Relaxed structures from a DFT study of B at the coincidence interface of Mo(110) with N-terminated wurtzite AlN(000-1)

They can include metastable forms and reference structures, such as a clean host or a free molecule. Learned potentials proposed many of the starting structures, and made any amorphous part.

A periodic cell (Al40BMo71N40), relaxed in r2SCAN with the first 32 atoms held:
152
Lattice="-2.7286 7.7175 0 -10.9142 0 0 -1.0442 -0.6612 23.7837" pbc="T T T"
N -10.884 4.419 20.343
N -5.427 4.419 20.343
N -8.123 -0.19 20.369
N -2.667 -0.19 20.369
N -10.875 1.337 20.422
N -5.418 1.337 20.422
N -8.164 2.907 20.392
N -2.707 2.907 20.392
N -13.583 5.993 20.377
N -8.126 5.993 20.377
Al -9.059 1.349 21.027
Al -3.602 1.349 21.027
Al -11.819 2.879 21.017
Al -6.362 2.879 21.017
Al -9.093 4.477 21.002
Al -3.636 4.477 21.002
Al -11.752 5.965 21.004
Al -6.295 5.965 21.004
Al -11.789 -0.212 21.061
Al -6.333 -0.212 21.061
Mo -10.664 1.088 23.52
Mo -5.207 1.088 23.52
Mo -7.94 1.014 23.633
Mo -2.483 1.014 23.633
Mo -8.805 3.602 23.628
Mo -3.348 3.602 23.628
Mo -9.786 6.134 23.608
Mo -4.329 6.134 23.608
Mo -11.526 3.683 23.651
Mo -6.069 3.683 23.651
Mo -12.526 6.201 23.652
Mo -7.07 6.201 23.652
Mo -10.518 0.442 2.021
Mo -7.799 0.437 1.998
Mo -5.059 0.445 2.017
Mo -2.343 0.437 1.996
Mo -11.411 2.996 2.009
Mo -8.699 2.991 2.013
Mo -5.952 2.997 2.006
Mo -3.242 2.992 2.019
Mo -12.342 5.573 2.03
Mo -9.596 5.586 2.038
Mo -6.884 5.572 2.033
Mo -4.139 5.586 2.037
Mo -9.593 1.715 4.236
Mo -4.139 1.715 4.246
Mo -2.324 4.289 4.248
Mo -8.698 6.873 4.242
Mo -6.872 1.719 4.253
Mo -1.413 1.718 4.256
Mo -10.503 4.287 4.254
Mo -7.777 4.292 4.25
Mo -5.049 4.293 4.253
Mo -11.422 6.865 4.253
Mo -5.964 6.869 4.252
Mo -3.241 6.874 4.252
Mo -10.505 0.423 6.495
Mo -7.77 0.446 6.49
Mo -5.038 0.446 6.505
Mo -2.325 0.434 6.497
Mo -11.404 3 6.453
Mo -8.685 3.007 6.49
Mo -5.953 3.009 6.458
Mo -3.228 3.003 6.467
Mo -12.312 5.587 6.455
Mo -9.594 5.59 6.481
Mo -6.871 5.592 6.461
Mo -4.136 5.584 6.484
Mo -5.099 4.316 8.611
Mo -2.269 4.265 8.642
Mo -9.607 1.73 8.709
Mo -6.882 1.718 8.748
Mo -1.391 1.689 8.68
Mo -10.473 4.321 8.704
Mo -7.784 4.292 8.675
Mo -11.385 6.89 8.728
Mo -8.647 6.874 8.7
Mo -4.154 1.775 8.782
Mo -3.211 6.816 8.79
Mo -5.924 6.892 8.766
B -2.753 2.651 10.333
Mo -10.612 0.422 10.894
Mo -5.058 0.372 10.946
Mo -7.719 0.473 10.876
Mo -2.282 0.555 10.89
Mo -8.797 2.979 10.887
Mo -11.598 3.074 10.901
Mo -6.06 3.065 10.935
Mo -3.668 4.542 10.874
Mo -9.46 5.52 10.88
Mo -6.723 5.59 10.903
Mo -12.136 5.661 10.945
N -6.395 -0.182 12.821
N -0.924 -0.119 12.808
N -3.662 1.229 12.811
N -9.04 1.36 12.754
N -9.107 4.411 12.879
N -11.818 2.916 12.995
N -6.321 2.888 13.029
N -3.658 4.444 12.982
N -6.386 5.939 12.973
N -11.866 5.984 13.011
Al -2.744 2.848 13.396
Al -8.19 -0.198 13.511
Al -2.73 -0.238 13.516
Al -5.432 1.339 13.528
Al -10.896 1.391 13.495
Al -8.122 2.899 13.534
Al -10.912 4.442 13.52
Al -5.437 4.434 13.539
Al -13.681 6.01 13.487
Al -8.187 5.967 13.484
N -8.158 -0.175 15.392
N -2.692 -0.201 15.399
N -10.866 1.344 15.38
N -5.422 1.331 15.407
N -8.168 2.89 15.408
N -2.717 2.868 15.351
N -10.886 4.442 15.417
N -5.436 4.434 15.437
N -13.635 5.997 15.389
N -8.178 5.984 15.381
Al -6.353 -0.196 16.004
Al -0.891 -0.189 16.001
Al -3.616 1.346 15.998
Al -9.083 1.354 16.017
Al -11.825 2.887 15.964
Al -6.347 2.883 16
Al -9.088 4.441 16.003
Al -3.618 4.426 15.97
Al -11.822 5.987 15.976
Al -6.359 5.978 15.992
N -11.805 -0.186 17.886
N -6.351 -0.193 17.887
N -9.088 1.353 17.903
N -3.629 1.35 17.895
N -11.819 2.879 17.874
N -6.36 2.876 17.895
N -9.078 4.442 17.889
N -3.616 4.439 17.874
N -11.81 5.988 17.87
N -6.355 5.986 17.881
Al -8.153 -0.194 18.485
Al -2.694 -0.192 18.483
Al -10.892 1.346 18.505
Al -5.43 1.34 18.505
Al -8.165 2.9 18.496
Al -2.709 2.899 18.489
Al -10.897 4.432 18.458
Al -5.431 4.431 18.458
Al -13.611 5.986 18.48
Al -8.153 5.987 18.489

A periodic cell (Al40BMo71N40), relaxed in r2SCAN with the first 32 atoms held:
152
Lattice="-2.7286 7.7175 0 -10.9142 0 0 -1.0442 -0.6612 23.7837" pbc="T T T"
N -10.884 4.419 20.343
N -5.427 4.419 20.343
N -8.123 -0.19 20.369
N -2.667 -0.19 20.369
N -10.875 1.337 20.422
N -5.418 1.337 20.422
N -8.164 2.907 20.392
N -2.707 2.907 20.392
N -13.583 5.993 20.377
N -8.126 5.993 20.377
Al -9.059 1.349 21.027
Al -3.602 1.349 21.027
Al -11.819 2.879 21.017
Al -6.362 2.879 21.017
Al -9.093 4.477 21.002
Al -3.636 4.477 21.002
Al -11.752 5.965 21.004
Al -6.295 5.965 21.004
Al -11.789 -0.212 21.061
Al -6.333 -0.212 21.061
Mo -10.664 1.088 23.52
Mo -5.207 1.088 23.52
Mo -7.94 1.014 23.633
Mo -2.483 1.014 23.633
Mo -8.805 3.602 23.628
Mo -3.348 3.602 23.628
Mo -9.786 6.134 23.608
Mo -4.329 6.134 23.608
Mo -11.526 3.683 23.651
Mo -6.069 3.683 23.651
Mo -12.526 6.201 23.652
Mo -7.07 6.201 23.652
Mo -10.525 0.45 2.017
Mo -7.807 0.444 2
Mo -2.35 0.445 2
Mo -5.067 0.451 2.024
Mo -11.417 3.005 2.011
Mo -8.706 2.999 2.019
Mo -5.96 3.005 2.011
Mo -3.249 2.998 2.019
Mo -12.351 5.58 2.031
Mo -9.602 5.596 2.038
Mo -6.891 5.581 2.032
Mo -4.147 5.593 2.043
Mo -9.612 1.733 4.24
Mo -4.152 1.731 4.247
Mo -6.885 1.739 4.254
Mo -1.43 1.732 4.258
Mo -10.524 4.304 4.252
Mo -7.797 4.312 4.256
Mo -5.062 4.308 4.262
Mo -2.336 4.306 4.251
Mo -11.433 6.881 4.255
Mo -8.706 6.885 4.25
Mo -5.98 6.882 4.258
Mo -3.253 6.885 4.251
Mo -10.517 0.457 6.493
Mo -7.801 0.454 6.471
Mo -5.066 0.463 6.499
Mo -2.338 0.458 6.497
Mo -11.434 3.034 6.463
Mo -8.716 3.048 6.481
Mo -5.97 3.042 6.459
Mo -3.238 3.033 6.49
Mo -12.337 5.598 6.478
Mo -9.617 5.617 6.5
Mo -6.883 5.607 6.489
Mo -4.157 5.604 6.495
Mo -6.992 1.809 8.625
Mo -4.201 1.738 8.745
Mo -1.437 1.728 8.743
Mo -9.66 1.751 8.696
Mo -10.509 4.34 8.696
Mo -7.814 4.344 8.716
Mo -5.042 4.329 8.703
Mo -2.328 4.303 8.69
Mo -3.212 6.865 8.717
Mo -11.383 6.918 8.763
Mo -8.666 6.915 8.767
Mo -5.94 6.898 8.774
B -5.612 0.916 10.216
Mo -10.564 0.412 10.898
Mo -7.634 0.523 10.876
Mo -2.234 0.496 10.87
Mo -11.524 3.034 10.919
Mo -8.862 3.019 10.897
Mo -6.073 3.041 10.865
Mo -3.354 2.961 10.917
Mo -4.064 5.506 10.917
Mo -12.18 5.612 10.89
Mo -6.713 5.589 10.901
Mo -9.531 5.588 11.008
N -6.44 -0.325 12.817
N -0.89 -0.196 12.812
N -9.021 1.302 12.758
N -3.5 1.359 12.75
N -9.061 4.364 12.875
N -3.617 4.394 12.881
N -6.289 2.845 12.979
N -11.757 2.886 13.035
N -11.835 5.912 13.014
N -6.373 5.949 12.978
Al -5.38 1.24 13.308
Al -8.182 -0.265 13.519
Al -2.7 -0.214 13.488
Al -10.854 1.344 13.496
Al -8.084 2.836 13.517
Al -10.862 4.407 13.546
Al -5.414 4.396 13.509
Al -13.625 5.945 13.495
Al -8.167 5.933 13.511
Al -2.639 2.873 13.551
N -5.388 1.29 15.295
N -8.15 -0.205 15.4
N -2.676 -0.205 15.375
N -10.848 1.317 15.385
N -8.14 2.858 15.393
N -2.686 2.874 15.42
N -10.852 4.418 15.438
N -5.403 4.411 15.407
N -8.152 5.949 15.392
N -13.619 5.965 15.39
Al -6.328 -0.21 15.969
Al -0.876 -0.209 15.995
Al -9.06 1.327 16.016
Al -3.619 1.324 15.983
Al -6.309 2.837 15.95
Al -11.781 2.866 15.996
Al -9.052 4.41 16.011
Al -3.61 4.422 16.006
Al -11.8 5.962 15.988
Al -6.334 5.958 15.974
N -11.796 -0.199 17.881
N -6.336 -0.201 17.867
N -9.075 1.341 17.902
N -3.623 1.337 17.883
N -11.803 2.865 17.891
N -6.34 2.858 17.864
N -9.06 4.427 17.893
N -3.609 4.432 17.891
N -11.8 5.974 17.878
N -6.338 5.973 17.867
Al -8.138 -0.204 18.481
Al -2.686 -0.203 18.481
Al -10.879 1.331 18.51
Al -5.422 1.328 18.503
Al -8.147 2.885 18.493
Al -2.7 2.885 18.49
Al -10.881 4.421 18.464
Al -5.427 4.417 18.458
Al -13.601 5.978 18.488
Al -8.14 5.979 18.481

A periodic cell (Al40BMo72N40), relaxed in r2SCAN with the first 32 atoms held:
153
Lattice="-2.7286 7.7175 0 -10.9142 0 0 -1.0442 -0.6612 23.7837" pbc="T T T"
N -10.884 4.419 20.343
N -5.427 4.419 20.343
N -8.123 -0.19 20.369
N -2.667 -0.19 20.369
N -10.875 1.337 20.422
N -5.418 1.337 20.422
N -8.164 2.907 20.392
N -2.707 2.907 20.392
N -13.583 5.993 20.377
N -8.126 5.993 20.377
Al -9.059 1.349 21.027
Al -3.602 1.349 21.027
Al -11.819 2.879 21.017
Al -6.362 2.879 21.017
Al -9.093 4.477 21.002
Al -3.636 4.477 21.002
Al -11.752 5.965 21.004
Al -6.295 5.965 21.004
Al -11.789 -0.212 21.061
Al -6.333 -0.212 21.061
Mo -10.664 1.088 23.52
Mo -5.207 1.088 23.52
Mo -7.94 1.014 23.633
Mo -2.483 1.014 23.633
Mo -8.805 3.602 23.628
Mo -3.348 3.602 23.628
Mo -9.786 6.134 23.608
Mo -4.329 6.134 23.608
Mo -11.526 3.683 23.651
Mo -6.069 3.683 23.651
Mo -12.526 6.201 23.652
Mo -7.07 6.201 23.652
Mo -10.543 0.434 2.003
Mo -7.823 0.43 1.986
Mo -5.081 0.434 2.007
Mo -2.367 0.426 1.989
Mo -11.435 2.988 1.997
Mo -8.72 2.985 2.003
Mo -5.973 2.99 1.997
Mo -3.266 2.984 2.009
Mo -12.367 5.562 2.016
Mo -9.618 5.577 2.024
Mo -6.905 5.562 2.023
Mo -4.163 5.577 2.03
Mo -9.643 1.712 4.207
Mo -6.91 1.718 4.225
Mo -4.178 1.712 4.221
Mo -1.454 1.709 4.234
Mo -10.55 4.276 4.227
Mo -7.815 4.282 4.229
Mo -5.088 4.282 4.248
Mo -2.364 4.279 4.229
Mo -11.468 6.859 4.222
Mo -8.736 6.864 4.217
Mo -6.002 6.856 4.233
Mo -3.277 6.859 4.229
Mo -5.094 0.448 6.428
Mo -7.864 0.456 6.408
Mo -11.471 2.984 6.429
Mo -12.377 5.559 6.444
Mo -9.667 5.551 6.424
Mo -10.568 0.423 6.457
Mo -2.377 0.416 6.456
Mo -8.742 3 6.454
Mo -6.016 3.011 6.454
Mo -3.273 2.995 6.474
Mo -6.924 5.565 6.457
Mo -4.198 5.561 6.468
Mo -8.895 6.96 8.474
Mo -9.673 1.72 8.662
Mo -6.971 1.74 8.707
Mo -4.217 1.704 8.675
Mo -1.495 1.683 8.709
Mo -10.549 4.285 8.67
Mo -7.811 4.307 8.739
Mo -5.057 4.267 8.706
Mo -2.35 4.25 8.654
Mo -3.25 6.837 8.674
Mo -11.492 6.868 8.681
Mo -5.993 6.851 8.733
B -7.743 6.116 9.953
Mo -10.632 0.365 10.842
Mo -5.161 0.356 10.835
Mo -7.772 0.46 10.834
Mo -2.284 0.414 10.89
Mo -8.914 2.891 10.921
Mo -3.402 2.853 10.919
Mo -11.55 2.966 10.903
Mo -6.073 2.967 10.928
Mo -3.938 5.416 10.905
Mo -9.605 5.45 10.866
Mo -12.169 5.582 10.874
Mo -6.316 5.518 11.212
N -6.322 -0.193 12.839
N -8.989 1.347 12.791
N -3.536 1.323 12.798
N -0.863 -0.181 12.854
N -9.046 4.413 12.859
N -3.561 4.401 12.914
N -11.735 2.883 13.027
N -11.784 5.945 13.007
N -6.269 2.877 13.06
N -6.327 5.917 13.196
Al -8.128 -0.217 13.504
Al -2.654 -0.217 13.549
Al -5.37 1.328 13.509
Al -10.819 1.35 13.496
Al -8.07 2.885 13.537
Al -2.604 2.875 13.547
Al -10.842 4.419 13.533
Al -13.578 5.969 13.512
Al -8.165 5.962 13.53
Al -5.332 4.372 13.62
N -8.113 -0.186 15.392
N -2.647 -0.18 15.425
N -10.82 1.33 15.391
N -5.365 1.319 15.401
N -8.122 2.887 15.416
N -2.661 2.879 15.423
N -10.836 4.427 15.431
N -13.589 5.978 15.404
N -8.152 5.971 15.416
N -5.363 4.41 15.488
Al -6.314 -0.2 16.012
Al -0.844 -0.194 16.014
Al -9.037 1.343 16.018
Al -3.58 1.344 16.034
Al -11.756 2.874 15.999
Al -6.305 2.863 16.014
Al -9.046 4.428 16.026
Al -3.565 4.432 16.037
Al -11.77 5.978 15.985
Al -6.318 5.974 15.981
N -11.778 -0.192 17.894
N -6.327 -0.193 17.892
N -9.062 1.347 17.904
N -3.606 1.35 17.914
N -11.788 2.872 17.892
N -6.336 2.868 17.902
N -9.053 4.435 17.903
N -3.586 4.439 17.911
N -11.783 5.984 17.875
N -6.33 5.983 17.876
Al -8.129 -0.197 18.49
Al -2.672 -0.199 18.488
Al -10.865 1.339 18.514
Al -5.41 1.337 18.518
Al -8.144 2.893 18.503
Al -2.682 2.894 18.505
Al -10.872 4.429 18.468
Al -5.414 4.429 18.464
Al -13.582 5.987 18.494
Al -8.129 5.984 18.49

A periodic cell (Al40BMo72N40), relaxed in r2SCAN with the first 32 atoms held:
153
Lattice="-2.7286 7.7175 0 -10.9142 0 0 -1.0442 -0.6612 23.7837" pbc="T T T"
N -10.884 4.419 20.343
N -5.427 4.419 20.343
N -8.123 -0.19 20.369
N -2.667 -0.19 20.369
N -10.875 1.337 20.422
N -5.418 1.337 20.422
N -8.164 2.907 20.392
N -2.707 2.907 20.392
N -13.583 5.993 20.377
N -8.126 5.993 20.377
Al -9.059 1.349 21.027
Al -3.602 1.349 21.027
Al -11.819 2.879 21.017
Al -6.362 2.879 21.017
Al -9.093 4.477 21.002
Al -3.636 4.477 21.002
Al -11.752 5.965 21.004
Al -6.295 5.965 21.004
Al -11.789 -0.212 21.061
Al -6.333 -0.212 21.061
Mo -10.664 1.088 23.52
Mo -5.207 1.088 23.52
Mo -7.94 1.014 23.633
Mo -2.483 1.014 23.633
Mo -8.805 3.602 23.628
Mo -3.348 3.602 23.628
Mo -9.786 6.134 23.608
Mo -4.329 6.134 23.608
Mo -11.526 3.683 23.651
Mo -6.069 3.683 23.651
Mo -12.526 6.201 23.652
Mo -7.07 6.201 23.652
Mo -10.518 0.441 2.006
Mo -7.801 0.434 1.985
Mo -5.06 0.441 2.007
Mo -2.343 0.434 1.985
Mo -11.411 2.994 1.996
Mo -8.699 2.989 2.001
Mo -5.952 2.994 1.994
Mo -3.242 2.988 2.003
Mo -12.342 5.568 2.017
Mo -9.597 5.584 2.024
Mo -6.884 5.569 2.016
Mo -4.139 5.585 2.025
Mo -9.597 1.713 4.214
Mo -6.871 1.717 4.225
Mo -4.137 1.714 4.215
Mo -1.417 1.719 4.23
Mo -10.504 4.284 4.228
Mo -7.78 4.286 4.22
Mo -5.047 4.283 4.23
Mo -2.324 4.288 4.227
Mo -11.423 6.861 4.225
Mo -8.691 6.867 4.218
Mo -5.96 6.864 4.227
Mo -3.239 6.867 4.219
Mo -10.509 0.433 6.445
Mo -7.77 0.429 6.436
Mo -5.035 0.433 6.447
Mo -2.319 0.439 6.45
Mo -11.414 3.005 6.431
Mo -8.68 3.009 6.443
Mo -5.949 3.003 6.423
Mo -12.317 5.572 6.433
Mo -9.597 5.577 6.442
Mo -6.855 5.574 6.433
Mo -3.224 3.008 6.464
Mo -4.137 5.579 6.457
Mo -9.603 1.722 8.622
Mo -6.852 1.717 8.649
Mo -7.75 4.313 8.613
Mo -8.65 6.849 8.646
Mo -3.222 6.831 8.634
Mo -4.15 1.725 8.677
Mo -1.427 1.717 8.698
Mo -10.5 4.305 8.657
Mo -5.037 4.303 8.677
Mo -2.304 4.277 8.668
Mo -11.396 6.852 8.658
Mo -5.939 6.891 8.706
Mo -7.676 0.414 10.712
Mo -8.664 3.126 10.728
Mo -10.606 0.324 10.752
Mo -5.045 0.416 10.903
Mo -2.302 0.471 10.861
Mo -11.452 2.968 10.901
Mo -6.053 2.996 10.891
Mo -3.315 3.012 10.859
Mo -4.056 5.506 10.864
Mo -12.166 5.593 10.876
Mo -9.528 5.553 10.894
Mo -6.743 5.617 10.866
B -9.22 1.448 11.961
N -6.398 -0.162 12.83
N -0.936 -0.181 12.836
N -3.608 1.335 12.76
N -9.091 4.435 12.883
N -3.638 4.419 12.861
N -11.806 2.892 13.033
N -6.346 2.911 13.017
N -11.834 5.95 13.004
N -6.398 5.957 12.999
N -9.116 1.375 13.392
Al -2.736 -0.223 13.509
Al -5.45 1.369 13.506
Al -2.686 2.9 13.534
Al -10.89 4.418 13.539
Al -5.434 4.441 13.519
Al -13.637 5.978 13.487
Al -8.19 5.99 13.501
Al -8.168 -0.242 13.577
Al -10.99 1.337 13.611
Al -8.123 2.967 13.617
N -2.711 -0.183 15.394
N -5.416 1.345 15.394
N -2.723 2.893 15.411
N -10.88 4.429 15.442
N -5.416 4.446 15.423
N -13.635 5.988 15.391
N -8.179 5.995 15.397
N -8.136 -0.213 15.46
N -10.937 1.333 15.486
N -8.139 2.939 15.489
Al -6.344 -0.188 16.026
Al -0.914 -0.207 16.035
Al -3.627 1.35 16.02
Al -9.088 1.357 15.986
Al -11.823 2.893 16.028
Al -6.332 2.9 16.02
Al -3.626 4.447 16.011
Al -9.085 4.461 16.042
Al -11.816 5.974 16.006
Al -6.364 5.982 15.984
N -6.341 -0.183 17.904
N -0.902 -0.202 17.91
N -9.089 1.356 17.898
N -3.628 1.352 17.905
N -11.825 2.887 17.915
N -6.347 2.88 17.909
N -3.62 4.443 17.895
N -9.083 4.456 17.918
N -11.817 5.985 17.892
N -6.355 5.986 17.876
Al -8.154 -0.186 18.48
Al -2.699 -0.195 18.492
Al -10.89 1.342 18.502
Al -5.428 1.346 18.518
Al -8.167 2.899 18.49
Al -2.712 2.901 18.503
Al -10.898 4.437 18.476
Al -5.435 4.437 18.469
Al -13.612 5.985 18.496
Al -8.151 5.993 18.497

A periodic cell (Al40BMo71N40), relaxed in r2SCAN with the first 32 atoms held:
152
Lattice="-2.7286 7.7175 0 -10.9142 0 0 -1.0442 -0.6612 23.7837" pbc="T T T"
N -10.884 4.419 20.343
N -5.427 4.419 20.343
N -8.123 -0.19 20.369
N -2.667 -0.19 20.369
N -10.875 1.337 20.422
N -5.418 1.337 20.422
N -8.164 2.907 20.392
N -2.707 2.907 20.392
N -13.583 5.993 20.377
N -8.126 5.993 20.377
Al -9.059 1.349 21.027
Al -3.602 1.349 21.027
Al -11.819 2.879 21.017
Al -6.362 2.879 21.017
Al -9.093 4.477 21.002
Al -3.636 4.477 21.002
Al -11.752 5.965 21.004
Al -6.295 5.965 21.004
Al -11.789 -0.212 21.061
Al -6.333 -0.212 21.061
Mo -10.664 1.088 23.52
Mo -5.207 1.088 23.52
Mo -7.94 1.014 23.633
Mo -2.483 1.014 23.633
Mo -8.805 3.602 23.628
Mo -3.348 3.602 23.628
Mo -9.786 6.134 23.608
Mo -4.329 6.134 23.608
Mo -11.526 3.683 23.651
Mo -6.069 3.683 23.651
Mo -12.526 6.201 23.652
Mo -7.07 6.201 23.652
Mo -7.799 0.448 1.998
Mo -2.343 0.45 1.996
Mo -10.515 0.454 2.016
Mo -5.056 0.457 2.02
Mo -11.408 3.008 2.011
Mo -8.697 3.003 2.015
Mo -5.95 3.007 2.008
Mo -3.241 3.005 2.016
Mo -12.34 5.582 2.026
Mo -9.593 5.599 2.035
Mo -6.881 5.583 2.03
Mo -4.138 5.599 2.04
Mo -9.589 1.737 4.237
Mo -1.412 1.741 4.248
Mo -7.777 4.316 4.249
Mo -2.321 4.31 4.247
Mo -8.694 6.895 4.238
Mo -3.235 6.893 4.245
Mo -6.868 1.744 4.251
Mo -4.134 1.738 4.25
Mo -10.503 4.31 4.254
Mo -5.046 4.313 4.253
Mo -11.416 6.889 4.252
Mo -5.964 6.891 4.258
Mo -11.401 3.033 6.448
Mo -10.498 0.461 6.494
Mo -7.765 0.466 6.487
Mo -5.04 0.49 6.495
Mo -2.305 0.474 6.488
Mo -8.674 3.038 6.486
Mo -5.957 3.043 6.453
Mo -3.225 3.042 6.487
Mo -12.313 5.612 6.464
Mo -9.583 5.62 6.487
Mo -6.869 5.624 6.462
Mo -4.13 5.621 6.469
Mo -2.241 4.316 8.622
Mo -5.078 4.383 8.649
Mo -1.415 1.742 8.73
Mo -9.611 1.75 8.68
Mo -6.863 1.756 8.74
Mo -10.469 4.342 8.678
Mo -7.783 4.323 8.713
Mo -11.359 6.922 8.737
Mo -8.66 6.896 8.716
Mo -5.968 6.964 8.671
Mo -4.138 1.828 8.79
Mo -3.191 6.859 8.773
B -4.604 6.089 10.328
Mo -4.914 0.442 10.911
Mo -10.492 0.472 10.914
Mo -7.735 0.536 10.872
Mo -2.291 0.483 10.878
Mo -11.513 3.038 10.889
Mo -8.851 3.052 10.872
Mo -3.711 4.228 10.889
Mo -12.124 5.62 10.9
Mo -9.505 5.597 10.916
Mo -6.621 5.614 10.926
Mo -6.058 3.024 10.961
N -6.406 -0.232 12.785
N -0.897 -0.149 12.822
N -3.631 1.213 12.794
N -9.061 1.325 12.778
N -9.102 4.394 12.865
N -6.326 2.85 13.032
N -11.819 2.875 12.973
N -3.635 4.373 12.989
N -11.871 5.942 12.996
N -6.387 5.899 13.021
Al -2.708 -0.278 13.507
Al -8.2 -0.239 13.5
Al -5.431 1.294 13.504
Al -10.899 1.354 13.518
Al -2.719 2.804 13.461
Al -8.132 2.868 13.524
Al -10.916 4.411 13.511
Al -5.426 4.395 13.546
Al -8.182 5.94 13.494
Al -13.682 5.965 13.473
N -8.157 -0.201 15.384
N -2.689 -0.222 15.395
N -10.867 1.325 15.396
N -5.418 1.299 15.389
N -2.708 2.839 15.379
N -8.167 2.868 15.402
N -10.885 4.414 15.41
N -5.429 4.404 15.441
N -13.635 5.969 15.384
N -8.183 5.96 15.386
Al -6.355 -0.22 16.002
Al -0.889 -0.215 16
Al -9.079 1.33 16.015
Al -3.618 1.314 16.004
Al -11.815 2.865 15.985
Al -6.345 2.855 15.993
Al -9.088 4.417 16.003
Al -3.615 4.406 15.98
Al -11.822 5.963 15.971
Al -6.357 5.953 15.984
N -6.351 -0.206 17.886
N -0.89 -0.201 17.886
N -9.086 1.339 17.902
N -3.63 1.335 17.897
N -11.817 2.867 17.885
N -6.359 2.859 17.891
N -9.077 4.428 17.888
N -3.614 4.426 17.879
N -11.809 5.975 17.867
N -6.355 5.972 17.876
Al -8.152 -0.206 18.485
Al -2.693 -0.206 18.484
Al -10.89 1.332 18.507
Al -5.431 1.327 18.507
Al -8.164 2.887 18.496
Al -2.709 2.886 18.492
Al -10.895 4.422 18.461
Al -5.432 4.418 18.457
Al -13.609 5.974 18.481
Al -8.152 5.974 18.487

A periodic cell (Al40BMo71N40), relaxed in r2SCAN with the first 32 atoms held:
152
Lattice="-2.7286 7.7175 0 -10.9142 0 0 -1.0442 -0.6612 23.7837" pbc="T T T"
N -10.884 4.419 20.343
N -5.427 4.419 20.343
N -8.123 -0.19 20.369
N -2.667 -0.19 20.369
N -10.875 1.337 20.422
N -5.418 1.337 20.422
N -8.164 2.907 20.392
N -2.707 2.907 20.392
N -13.583 5.993 20.377
N -8.126 5.993 20.377
Al -9.059 1.349 21.027
Al -3.602 1.349 21.027
Al -11.819 2.879 21.017
Al -6.362 2.879 21.017
Al -9.093 4.477 21.002
Al -3.636 4.477 21.002
Al -11.752 5.965 21.004
Al -6.295 5.965 21.004
Al -11.789 -0.212 21.061
Al -6.333 -0.212 21.061
Mo -10.664 1.088 23.52
Mo -5.207 1.088 23.52
Mo -7.94 1.014 23.633
Mo -2.483 1.014 23.633
Mo -8.805 3.602 23.628
Mo -3.348 3.602 23.628
Mo -9.786 6.134 23.608
Mo -4.329 6.134 23.608
Mo -11.526 3.683 23.651
Mo -6.069 3.683 23.651
Mo -12.526 6.201 23.652
Mo -7.07 6.201 23.652
Mo -10.548 0.407 2.02
Mo -7.829 0.401 1.998
Mo -5.093 0.406 2.02
Mo -2.372 0.4 1.997
Mo -11.439 2.959 2.007
Mo -8.726 2.957 2.015
Mo -5.981 2.959 2.006
Mo -3.27 2.956 2.015
Mo -12.368 5.537 2.029
Mo -9.626 5.549 2.038
Mo -6.914 5.537 2.03
Mo -4.167 5.549 2.037
Mo -9.647 1.661 4.242
Mo -4.184 1.658 4.235
Mo -7.829 4.232 4.242
Mo -2.366 4.229 4.249
Mo -11.467 6.812 4.245
Mo -8.742 6.816 4.249
Mo -6.013 6.81 4.247
Mo -3.281 6.811 4.243
Mo -6.922 1.666 4.257
Mo -1.462 1.667 4.254
Mo -10.55 4.234 4.253
Mo -5.098 4.23 4.253
Mo -10.56 0.36 6.475
Mo -7.846 0.36 6.486
Mo -5.113 0.361 6.486
Mo -2.383 0.352 6.47
Mo -11.483 2.918 6.472
Mo -8.755 2.934 6.497
Mo -6.021 2.92 6.46
Mo -3.29 2.928 6.487
Mo -12.379 5.492 6.474
Mo -9.673 5.503 6.482
Mo -6.94 5.496 6.463
Mo -4.213 5.488 6.463
Mo -3.238 6.718 8.63
Mo -9.718 1.628 8.728
Mo -6.972 1.637 8.734
Mo -4.229 1.632 8.73
Mo -1.516 1.59 8.732
Mo -10.579 4.215 8.701
Mo -7.856 4.198 8.666
Mo -5.111 4.207 8.675
Mo -2.389 4.174 8.69
Mo -8.755 6.776 8.718
Mo -6.018 6.765 8.719
Mo -11.471 6.806 8.757
B -1.935 -0.121 10.207
Mo -6.816 5.512 10.847
Mo -5.24 0.325 10.88
Mo -7.763 0.43 10.896
Mo -11.592 2.948 10.944
Mo -8.904 2.878 10.898
Mo -3.457 2.857 10.902
Mo -6.127 2.975 10.905
Mo -9.623 5.392 10.87
Mo -4.165 5.398 10.851
Mo -12.27 5.545 10.873
Mo -10.904 0.245 10.974
N -8.983 1.404 12.784
N -3.593 1.463 12.801
N -6.341 -0.095 12.859
N -9.057 4.465 12.887
N -3.594 4.489 12.878
N -6.318 6.047 12.883
N -0.777 -0.096 12.97
N -11.757 2.934 13.024
N -6.296 2.97 13.02
N -11.787 6 12.982
Al -2.636 -0.083 13.366
Al -8.14 -0.163 13.529
Al -10.794 1.426 13.543
Al -5.374 1.438 13.509
Al -8.079 2.949 13.535
Al -2.651 2.953 13.539
Al -10.852 4.477 13.533
Al -5.388 4.509 13.509
Al -13.586 6.029 13.517
Al -8.136 6.044 13.454
N -2.663 -0.13 15.326
N -8.122 -0.14 15.404
N -10.815 1.402 15.423
N -5.381 1.389 15.399
N -8.125 2.935 15.412
N -2.668 2.941 15.417
N -10.841 4.482 15.429
N -5.388 4.493 15.408
N -13.586 6.017 15.411
N -8.13 6.031 15.358
Al -6.308 -0.149 15.989
Al -0.865 -0.146 15.967
Al -9.035 1.396 16.034
Al -3.58 1.383 15.992
Al -11.767 2.933 16.005
Al -6.307 2.936 15.99
Al -9.038 4.489 15.999
Al -3.591 4.484 16.011
Al -11.779 6.021 15.996
Al -6.312 6.047 15.956
N -11.788 -0.163 17.87
N -6.325 -0.166 17.879
N -9.059 1.377 17.915
N -3.605 1.374 17.891
N -11.794 2.906 17.898
N -6.335 2.907 17.888
N -9.052 4.471 17.887
N -3.602 4.466 17.895
N -11.786 6.012 17.883
N -6.33 6.017 17.859
Al -8.127 -0.172 18.487
Al -2.673 -0.169 18.48
Al -10.871 1.363 18.503
Al -5.409 1.366 18.5
Al -8.142 2.925 18.496
Al -2.691 2.92 18.493
Al -10.871 4.456 18.465
Al -5.419 4.46 18.461
Al -13.593 6.014 18.482
Al -8.128 6.013 18.483
